Relaxed point defects in OCu2 (Pn-3m)

Each is one defect in a periodic cell, named by the atoms that it adds and removes. Nearby atoms may have rearranged, and its site needn't be the most stable one. Unless it was free, the lattice is the bulk crystal's, which may come from another functional.

One O vacancy (Cu48O23), relaxed in r2SCAN:
71
Lattice="-4.2457 -4.2457 8.4914 8.4914 0 8.4914 -8.4914 4.2457 4.2457" pbc="T T T"
Cu -1.056 1.057 3.144
O 0.019 0.019 4.212
Cu -1.046 -1.049 5.267
Cu -3.209 1.037 5.285
Cu 1.076 1.076 5.29
Cu -5.351 3.194 5.304
O -2.101 -2.11 6.333
O -6.355 2.095 6.383
O -2.136 2.109 6.364
Cu -3.19 -1.116 7.43
Cu -5.302 1.017 7.435
Cu 3.199 1.069 7.43
Cu -7.433 3.194 7.386
Cu -3.192 3.207 7.432
Cu 1.071 -1.057 7.451
Cu -1.056 1.054 7.45
O -4.243 -0.051 8.495
O 4.259 -0.001 8.489
O 0.011 0.003 8.552
Cu -3.379 -3.377 9.358
Cu -5.307 -1.116 9.547
Cu -1.117 -1.119 9.53
Cu -7.452 1.037 9.528
Cu 5.329 1.051 9.545
Cu -5.305 3.207 9.545
Cu 3.198 -1.06 9.558
Cu -3.187 1.027 9.55
Cu 1.03 1.125 9.642
Cu -1.05 3.196 9.591
O -2.25 -2.243 10.487
O -6.404 -2.11 10.636
O 2.128 -2.116 10.62
O -6.374 2.109 10.601
O -2.136 2.109 10.601
O 2.01 2.256 10.746
Cu -1.118 -3.19 11.62
Cu -3.207 -1.119 11.62
Cu 5.35 -1.026 11.603
Cu -7.47 -1.049 11.691
Cu 1.068 -1.047 11.678
Cu -9.594 1.057 11.681
Cu -5.287 1.054 11.681
Cu -1.05 1.099 11.687
Cu 3.112 1.108 11.711
Cu -3.146 3.196 11.687
Cu 0.868 3.378 11.873
O 0.003 -4.177 12.741
O -4.186 0.003 12.748
O -0.002 0.012 12.735
O 4.208 -0.036 12.701
O -8.525 0.019 12.756
Cu -0.864 3.378 13.606
Cu -5.286 -1.057 13.808
Cu 3.219 -1.135 13.843
Cu -1.06 -1.047 13.806
Cu -7.447 1.076 13.813
Cu -3.095 1.125 13.767
Cu 1.049 1.09 13.787
Cu 1.124 -3.19 13.861
O -1.991 2.256 14.748
O -2.117 -2.116 14.866
O 2.254 -2.237 14.991
Cu -1.026 1.108 15.849
Cu -3.179 -1.06 15.935
Cu -5.307 1.069 15.937
Cu 1.106 -1.135 15.956
Cu 3.378 -3.381 16.115
O -0.036 -0.036 16.945
O -4.248 -0.001 16.996
Cu -1.134 -1.026 18.088
Cu -3.192 1.051 18.067
